Relaxed structures from a DFT study of the bcc W(110) / 12.3 H atoms per nm² / bcc W(110) junction

They can include metastable forms and reference structures, such as a clean host or a free molecule. Learned potentials proposed many of the starting structures, and made any amorphous part.

The stack (7 H and 79 W atoms), relaxed in r2SCAN under constraints:
86
Lattice="7.7624 0 0 2.5875 7.3185 0 0 0 34" pbc="T T F"
W 3.881 0 6.5
W 1.294 0.915 6.5
W 6.469 1.83 6.5
W 3.881 2.744 6.5
W 1.294 3.659 6.5
W 6.469 4.574 6.5
W 3.881 5.489 6.5
W 9.056 6.404 6.5
W 0 0 8.741
W 5.175 0.915 8.741
W 2.587 1.83 8.741
W 7.762 2.744 8.741
W 5.175 3.659 8.741
W 2.587 4.574 8.741
W 7.762 5.489 8.741
W 5.175 6.404 8.741
W 1.292 0.919 10.976
W 6.472 1.827 10.99
W 3.887 2.741 10.976
W 1.299 3.665 10.998
W 6.475 4.571 10.985
W 3.883 5.486 10.985
W 9.053 6.405 10.985
W 6.47 7.315 10.994
W 7.76 0.012 13.21
W 5.183 0.915 13.237
W 2.603 1.815 13.191
W 7.749 2.74 13.231
W 5.184 3.639 13.211
W 2.576 4.569 13.205
W 7.759 5.492 13.237
W 5.205 6.409 13.207
H 3.787 6.561 14.462
H 4.59 4.49 14.751
H 2.257 2.278 14.938
H 2.498 4.992 15.116
W 3.922 0.01 15.517
W 1.255 0.874 15.532
W 6.476 1.825 15.513
W 3.945 2.734 15.532
W 8.985 3.678 15.528
W 6.48 4.558 15.511
W 9.031 6.421 15.514
H 5.245 5.987 15.913
H 3.168 6.488 16.25
H 3.98 4.406 16.563
W 7.75 0 17.808
W 5.18 0.908 17.781
W 2.584 1.81 17.779
W 7.759 2.728 17.784
W 5.183 3.637 17.808
W 2.558 4.55 17.812
W 7.761 5.477 17.779
W 5.191 6.405 17.806
W 1.29 0.905 20.033
W 6.468 1.817 20.027
W 3.882 2.724 20.032
W 1.296 3.65 20.019
W 6.473 4.558 20.033
W 3.881 5.477 20.03
W 9.049 6.394 20.032
W 6.464 7.302 20.015
W 5.176 0.902 22.271
W 2.589 1.817 22.26
W 7.764 2.732 22.271
W 5.176 3.645 22.267
W 2.588 4.561 22.265
W 7.762 5.476 22.262
W 5.175 6.39 22.266
W 2.588 7.306 22.267
W 1.295 0.903 24.512
W 6.47 1.817 24.512
W 3.883 2.732 24.512
W 1.295 3.647 24.512
W 6.47 4.562 24.512
W 3.883 5.477 24.512
W 9.057 6.391 24.512
W 6.47 7.306 24.512
W 5.176 0.903 26.753
W 2.589 1.817 26.753
W 7.764 2.732 26.753
W 5.176 3.647 26.753
W 2.589 4.562 26.753
W 7.764 5.477 26.753
W 5.176 6.391 26.753
W 2.589 7.306 26.753

One of the parted halves (2 H and 40 W atoms), relaxed in r2SCAN with the first 16 atoms held:
42
Lattice="7.7624 0 0 2.5875 7.3185 0 0 0 34" pbc="T T F"
W 3.881 0 6.5
W 1.294 0.915 6.5
W 6.469 1.83 6.5
W 3.881 2.744 6.5
W 1.294 3.659 6.5
W 6.469 4.574 6.5
W 3.881 5.489 6.5
W 9.056 6.404 6.5
W 0 0 8.741
W 5.175 0.915 8.741
W 2.587 1.83 8.741
W 7.762 2.744 8.741
W 5.175 3.659 8.741
W 2.587 4.574 8.741
W 7.762 5.489 8.741
W 5.175 6.404 8.741
W 3.881 0 10.985
W 1.295 0.915 10.983
W 6.469 1.829 10.988
W 3.881 2.744 10.983
W 1.295 3.659 10.985
W 6.469 4.573 10.986
W 3.882 5.489 10.984
W 9.056 6.405 10.986
W 5.175 0.913 13.232
W 2.588 1.83 13.232
W 7.764 2.747 13.233
W 5.179 3.662 13.233
W 2.593 4.571 13.226
W 7.764 5.489 13.232
W 5.172 6.406 13.226
W 2.586 7.316 13.233
W 1.318 0.893 15.391
W 6.469 1.828 15.436
W 3.858 2.766 15.391
W 1.295 3.663 15.411
W 6.459 4.577 15.408
W 3.882 5.488 15.391
W 9.069 6.401 15.408
W 6.468 7.315 15.411
H 5.552 0.378 16.494
H 7.379 3.281 16.499

One of the parted halves (5 H and 39 W atoms), relaxed in r2SCAN with the first 16 atoms held:
44
Lattice="7.7624 0 0 2.5875 7.3185 0 0 0 34" pbc="T T F"
W 3.857 0.028 24.517
W 1.27 0.943 24.517
W 6.445 1.858 24.517
W 3.857 2.773 24.517
W 9.032 3.687 24.517
W 6.445 4.602 24.517
W 3.857 5.517 24.517
W 9.032 6.432 24.517
W 7.739 0.028 26.757
W 5.151 0.943 26.757
W 2.564 1.858 26.757
W 7.739 2.773 26.757
W 5.151 3.687 26.757
W 2.564 4.602 26.757
W 7.739 5.517 26.757
W 5.151 6.432 26.757
H 2.324 3.145 16.573
H 8.847 4.819 16.584
H 6.633 1.081 16.721
H 1.583 0.495 16.839
H 6.123 5.086 16.845
W 2.514 4.568 17.802
W 7.684 0.006 17.89
W 5.163 0.964 17.882
W 2.67 1.85 17.855
W 5.107 3.707 17.905
W 7.764 5.599 17.87
W 5.152 6.465 17.887
W 1.254 0.962 20.025
W 6.449 1.864 20.027
W 3.858 2.773 20.032
W 9.03 3.688 19.979
W 6.461 4.587 20.026
W 3.868 5.522 20.038
W 9.039 6.432 20.031
W 3.837 0.023 20.067
W 7.742 0.027 22.275
W 5.158 0.945 22.269
W 2.563 1.86 22.276
W 7.74 2.775 22.275
W 5.15 3.69 22.278
W 2.56 4.598 22.255
W 7.74 5.515 22.277
W 5.151 6.43 22.276

One of the parted halves (4 H and 47 W atoms), relaxed in r2SCAN with the first 16 atoms held:
51
Lattice="7.7624 0 0 2.5875 7.3185 0 0 0 34" pbc="T T F"
W 3.881 0 6.5
W 1.294 0.915 6.5
W 6.469 1.83 6.5
W 3.881 2.744 6.5
W 1.294 3.659 6.5
W 6.469 4.574 6.5
W 3.881 5.489 6.5
W 9.056 6.404 6.5
W 0 0 8.741
W 5.175 0.915 8.741
W 2.587 1.83 8.741
W 7.762 2.744 8.741
W 5.175 3.659 8.741
W 2.587 4.574 8.741
W 7.762 5.489 8.741
W 5.175 6.404 8.741
W 1.295 0.915 10.984
W 6.472 1.83 10.987
W 3.882 2.744 10.986
W 1.292 3.657 10.987
W 6.469 4.573 10.984
W 3.882 5.488 10.983
W 9.057 6.403 10.987
W 6.469 7.317 10.983
W 0.005 0 13.222
W 5.184 0.917 13.23
W 2.591 1.826 13.221
W 7.764 2.743 13.223
W 5.175 3.66 13.221
W 2.583 4.568 13.231
W 7.762 5.486 13.222
W 5.177 6.402 13.219
W 1.276 0.933 15.475
W 6.473 1.829 15.489
W 3.884 2.742 15.467
W 1.295 3.655 15.489
W 6.492 4.552 15.475
W 3.899 5.488 15.45
W 9.059 6.401 15.466
W 6.455 7.315 15.45
W 5.164 0.929 17.625
W 2.662 1.791 17.634
W 5.107 3.692 17.633
W 2.606 4.554 17.625
W 7.834 5.504 17.622
W 5.177 6.403 17.613
W 10.287 7.299 17.623
H 1.592 0.449 18.659
H 6.174 5.039 18.657
H 6.641 1.006 18.802
H 8.891 4.475 18.799

One of the parted halves (3 H and 32 W atoms), relaxed in r2SCAN with the first 16 atoms held:
35
Lattice="7.7624 0 0 2.5875 7.3185 0 0 0 34" pbc="T T F"
W 3.857 0.028 24.517
W 1.27 0.943 24.517
W 6.445 1.858 24.517
W 3.857 2.773 24.517
W 9.032 3.687 24.517
W 6.445 4.602 24.517
W 3.857 5.517 24.517
W 9.032 6.432 24.517
W 7.739 0.028 26.757
W 5.151 0.943 26.757
W 2.564 1.858 26.757
W 7.739 2.773 26.757
W 5.151 3.687 26.757
W 2.564 4.602 26.757
W 7.739 5.517 26.757
W 5.151 6.432 26.757
H 5.548 3.132 19.012
H 8.139 4.96 19.009
H 4.758 6.986 19.034
W 3.853 0.038 20.083
W 1.248 0.975 20.102
W 6.447 1.823 20.097
W 3.851 2.802 20.087
W 1.303 3.674 20.098
W 6.444 4.603 20.056
W 3.853 5.527 20.083
W 9.005 6.446 20.087
W 7.738 0.03 22.269
W 5.154 0.944 22.267
W 2.561 1.86 22.269
W 7.738 2.775 22.264
W 5.149 3.691 22.262
W 2.564 4.601 22.268
W 7.736 5.521 22.263
W 5.152 6.432 22.259

One of the parted halves (5 H and 47 W atoms), relaxed in r2SCAN with the first 16 atoms held:
52
Lattice="7.7624 0 0 2.5875 7.3185 0 0 0 34" pbc="T T F"
W 3.881 0 6.5
W 1.294 0.915 6.5
W 6.469 1.83 6.5
W 3.881 2.744 6.5
W 1.294 3.659 6.5
W 6.469 4.574 6.5
W 3.881 5.489 6.5
W 9.056 6.404 6.5
W 0 0 8.741
W 5.175 0.915 8.741
W 2.587 1.83 8.741
W 7.762 2.744 8.741
W 5.175 3.659 8.741
W 2.587 4.574 8.741
W 7.762 5.489 8.741
W 5.175 6.404 8.741
W 1.293 0.914 10.983
W 6.471 1.831 10.987
W 3.882 2.744 10.986
W 9.053 3.658 10.988
W 6.468 4.572 10.985
W 3.881 5.488 10.983
W 9.055 6.404 10.987
W 6.469 7.318 10.985
W 7.761 0.002 13.221
W 5.179 0.918 13.239
W 2.588 1.825 13.22
W 7.76 2.741 13.223
W 5.176 3.657 13.223
W 2.58 4.57 13.225
W 7.758 5.489 13.223
W 5.174 6.404 13.219
W 3.9 5.493 15.436
W 1.275 0.93 15.473
W 6.468 1.826 15.527
W 3.879 2.742 15.466
W 9.052 3.653 15.477
W 6.484 4.553 15.474
W 9.048 6.403 15.466
W 6.457 7.313 15.464
W 2.625 1.817 17.591
W 5.072 3.657 17.643
W 2.577 4.554 17.615
W 7.816 5.501 17.606
W 5.171 6.369 17.609
W 10.321 7.247 17.626
W 5.219 0.942 17.695
H 1.613 0.434 18.651
H 6.152 5.018 18.658
H 8.873 4.448 18.784
H 6.643 0.685 18.918
H 5.401 2.364 18.93

One of the parted halves (2 H and 32 W atoms), relaxed in r2SCAN with the first 16 atoms held:
34
Lattice="7.7624 0 0 2.5875 7.3185 0 0 0 34" pbc="T T F"
W 3.857 0.028 24.517
W 1.27 0.943 24.517
W 6.445 1.858 24.517
W 3.857 2.773 24.517
W 9.032 3.687 24.517
W 6.445 4.602 24.517
W 3.857 5.517 24.517
W 9.032 6.432 24.517
W 7.739 0.028 26.757
W 5.151 0.943 26.757
W 2.564 1.858 26.757
W 7.739 2.773 26.757
W 5.151 3.687 26.757
W 2.564 4.602 26.757
W 7.739 5.517 26.757
W 5.151 6.432 26.757
H 2.948 4.061 19.001
H 4.767 6.972 19.001
W 3.856 0.028 20.087
W 1.257 0.948 20.088
W 6.445 1.858 20.106
W 3.87 2.767 20.088
W 9.034 3.687 20.087
W 6.468 4.58 20.107
W 3.858 5.517 20.061
W 9.009 6.454 20.106
W 7.741 0.031 22.263
W 5.155 0.94 22.269
W 2.564 1.858 22.264
W 7.736 2.775 22.269
W 5.149 3.685 22.263
W 2.564 4.6 22.265
W 7.739 5.517 22.265
W 5.151 6.434 22.265

One of the parted halves (6 H and 47 W atoms), relaxed in r2SCAN with the first 16 atoms held:
53
Lattice="7.7624 0 0 2.5875 7.3185 0 0 0 34" pbc="T T F"
W 3.881 0 6.5
W 1.294 0.915 6.5
W 6.469 1.83 6.5
W 3.881 2.744 6.5
W 1.294 3.659 6.5
W 6.469 4.574 6.5
W 3.881 5.489 6.5
W 9.056 6.404 6.5
W 0 0 8.741
W 5.175 0.915 8.741
W 2.587 1.83 8.741
W 7.762 2.744 8.741
W 5.175 3.659 8.741
W 2.587 4.574 8.741
W 7.762 5.489 8.741
W 5.175 6.404 8.741
W 3.882 0 10.985
W 1.294 0.915 10.985
W 6.472 1.831 10.988
W 3.882 2.744 10.986
W 9.054 3.657 10.988
W 6.47 4.573 10.985
W 3.882 5.488 10.985
W 9.057 6.403 10.986
W 0.003 0 13.221
W 5.182 0.917 13.233
W 2.588 1.828 13.222
W 7.764 2.744 13.224
W 5.178 3.66 13.222
W 2.584 4.571 13.233
W 7.762 5.487 13.221
W 5.177 6.403 13.219
W 1.284 0.93 15.472
W 6.472 1.829 15.514
W 3.884 2.743 15.463
W 1.295 3.658 15.515
W 6.483 4.557 15.472
W 3.896 5.495 15.45
W 9.058 6.402 15.463
W 6.458 7.31 15.45
W 2.656 1.834 17.602
W 5.113 3.652 17.602
W 7.786 5.546 17.603
W 5.177 6.402 17.61
W 2.569 7.257 17.603
W 5.237 0.951 17.685
W 2.53 4.535 17.685
H 1.623 0.458 18.651
H 6.144 5.03 18.651
H 6.638 0.658 18.912
H 5.429 2.372 18.909
H 2.344 3.114 18.91
H 8.888 4.82 18.91

One of the parted halves (1 H and 32 W atoms), relaxed in r2SCAN with the first 16 atoms held:
33
Lattice="7.7624 0 0 2.5875 7.3185 0 0 0 34" pbc="T T F"
W 3.857 0.028 24.517
W 1.27 0.943 24.517
W 6.445 1.858 24.517
W 3.857 2.773 24.517
W 9.032 3.687 24.517
W 6.445 4.602 24.517
W 3.857 5.517 24.517
W 9.032 6.432 24.517
W 7.739 0.028 26.757
W 5.151 0.943 26.757
W 2.564 1.858 26.757
W 7.739 2.773 26.757
W 5.151 3.687 26.757
W 2.564 4.602 26.757
W 7.739 5.517 26.757
W 5.151 6.432 26.757
H 7.354 3.31 19.02
W 3.871 0.025 20.106
W 1.285 0.92 20.107
W 6.445 1.845 20.081
W 3.849 2.774 20.103
W 9.047 3.68 20.083
W 6.435 4.617 20.091
W 3.858 5.505 20.106
W 9.034 6.437 20.103
W 7.737 0.026 22.265
W 5.153 0.941 22.268
W 2.565 1.858 22.265
W 7.739 2.772 22.259
W 5.153 3.689 22.263
W 2.566 4.6 22.267
W 7.737 5.517 22.264
W 5.151 6.433 22.266

One of the parted halves (2 H and 40 W atoms), relaxed in r2SCAN with the first 16 atoms held:
42
Lattice="7.7624 0 0 2.5875 7.3185 0 0 0 34" pbc="T T F"
W 3.881 0 6.5
W 1.294 0.915 6.5
W 6.469 1.83 6.5
W 3.881 2.744 6.5
W 1.294 3.659 6.5
W 6.469 4.574 6.5
W 3.881 5.489 6.5
W 9.056 6.404 6.5
W 0 0 8.741
W 5.175 0.915 8.741
W 2.587 1.83 8.741
W 7.762 2.744 8.741
W 5.175 3.659 8.741
W 2.587 4.574 8.741
W 7.762 5.489 8.741
W 5.175 6.404 8.741
W 3.882 0 10.984
W 1.293 0.915 10.985
W 6.468 1.83 10.984
W 3.881 2.744 10.987
W 1.294 3.66 10.987
W 6.469 4.574 10.984
W 3.882 5.489 10.985
W 9.056 6.404 10.984
W 7.762 0.003 13.23
W 5.171 0.916 13.229
W 2.587 1.828 13.229
W 7.762 2.746 13.237
W 5.176 3.658 13.237
W 2.588 4.577 13.229
W 7.766 5.488 13.229
W 5.175 6.402 13.23
W 3.884 0.02 15.391
W 1.317 0.899 15.4
W 6.462 1.811 15.415
W 3.89 2.731 15.417
W 9.047 3.674 15.417
W 6.475 4.593 15.415
W 3.858 5.506 15.4
W 9.054 6.385 15.391
H 8.149 2.201 16.467
H 4.788 4.204 16.467

One of the parted halves (5 H and 39 W atoms), relaxed in r2SCAN with the first 16 atoms held:
44
Lattice="7.7624 0 0 2.5875 7.3185 0 0 0 34" pbc="T T F"
W 3.857 0.028 24.517
W 1.27 0.943 24.517
W 6.445 1.858 24.517
W 3.857 2.773 24.517
W 9.032 3.687 24.517
W 6.445 4.602 24.517
W 3.857 5.517 24.517
W 9.032 6.432 24.517
W 7.739 0.028 26.757
W 5.151 0.943 26.757
W 2.564 1.858 26.757
W 7.739 2.773 26.757
W 5.151 3.687 26.757
W 2.564 4.602 26.757
W 7.739 5.517 26.757
W 5.151 6.432 26.757
H 6.625 0.725 16.583
H 5.387 2.402 16.573
H 8.844 4.476 16.717
H 1.587 0.462 16.847
H 6.129 5.051 16.841
W 5.197 0.978 17.802
W 2.604 1.841 17.907
W 5.042 3.698 17.856
W 2.549 4.582 17.882
W 7.79 5.539 17.891
W 5.147 6.401 17.888
W 10.296 7.268 17.871
W 3.845 0.024 20.039
W 1.251 0.959 20.028
W 6.444 1.857 19.979
W 3.855 2.774 20.033
W 9.026 3.681 20.027
W 6.458 4.584 20.026
W 9.022 6.432 20.032
W 3.875 5.523 20.068
W 7.736 0.031 22.277
W 5.153 0.947 22.255
W 2.564 1.856 22.278
W 7.736 2.77 22.275
W 5.15 3.686 22.276
W 2.556 4.6 22.269
W 7.734 5.519 22.275
W 5.15 6.434 22.276

One of the parted halves (3 H and 48 W atoms), relaxed in r2SCAN with the first 16 atoms held:
51
Lattice="7.7624 0 0 2.5875 7.3185 0 0 0 34" pbc="T T F"
W 3.881 0 6.5
W 1.294 0.915 6.5
W 6.469 1.83 6.5
W 3.881 2.744 6.5
W 1.294 3.659 6.5
W 6.469 4.574 6.5
W 3.881 5.489 6.5
W 9.056 6.404 6.5
W 0 0 8.741
W 5.175 0.915 8.741
W 2.587 1.83 8.741
W 7.762 2.744 8.741
W 5.175 3.659 8.741
W 2.587 4.574 8.741
W 7.762 5.489 8.741
W 5.175 6.404 8.741
W 3.882 0 10.985
W 1.294 0.916 10.985
W 6.469 1.83 10.985
W 3.882 2.745 10.985
W 1.294 3.66 10.985
W 6.47 4.574 10.985
W 3.882 5.489 10.985
W 9.057 6.404 10.986
W 0.002 0.001 13.224
W 5.176 0.917 13.226
W 2.589 1.83 13.224
W 7.762 2.747 13.228
W 5.175 3.661 13.226
W 2.588 4.576 13.226
W 7.764 5.491 13.226
W 5.176 6.405 13.224
W 3.883 0.003 15.476
W 1.291 0.922 15.468
W 6.47 1.833 15.477
W 3.879 2.749 15.477
W 9.056 3.662 15.477
W 6.465 4.582 15.475
W 3.881 5.492 15.477
W 9.055 6.41 15.476
W 5.162 0.914 17.643
W 2.559 1.852 17.65
W 7.78 2.727 17.646
W 2.598 4.59 17.643
W 5.167 6.42 17.629
W 7.752 0.036 17.651
W 5.167 3.695 17.675
W 7.732 5.509 17.676
H 4.249 2.226 18.708
H 6.866 4.02 18.745
H 9.429 5.888 18.708

One of the parted halves (4 H and 31 W atoms), relaxed in r2SCAN with the first 16 atoms held:
35
Lattice="7.7624 0 0 2.5875 7.3185 0 0 0 34" pbc="T T F"
W 3.857 0.028 24.517
W 1.27 0.943 24.517
W 6.445 1.858 24.517
W 3.857 2.773 24.517
W 9.032 3.687 24.517
W 6.445 4.602 24.517
W 3.857 5.517 24.517
W 9.032 6.432 24.517
W 7.739 0.028 26.757
W 5.151 0.943 26.757
W 2.564 1.858 26.757
W 7.739 2.773 26.757
W 5.151 3.687 26.757
W 2.564 4.602 26.757
W 7.739 5.517 26.757
W 5.151 6.432 26.757
H 4.34 1.374 18.894
H 7.605 3.685 18.888
H 4.848 4.117 19.077
H 2.907 6.86 19.08
W 3.871 0.012 20.11
W 1.3 0.924 20.128
W 3.79 2.723 20.096
W 9.042 3.67 20.11
W 6.514 4.648 20.093
W 3.886 5.477 20.13
W 9.037 6.396 20.127
W 5.155 0.938 22.243
W 7.74 2.77 22.242
W 7.726 0.047 22.266
W 2.566 1.864 22.273
W 5.171 3.66 22.265
W 2.578 4.608 22.287
W 7.732 5.518 22.272
W 5.143 6.419 22.288
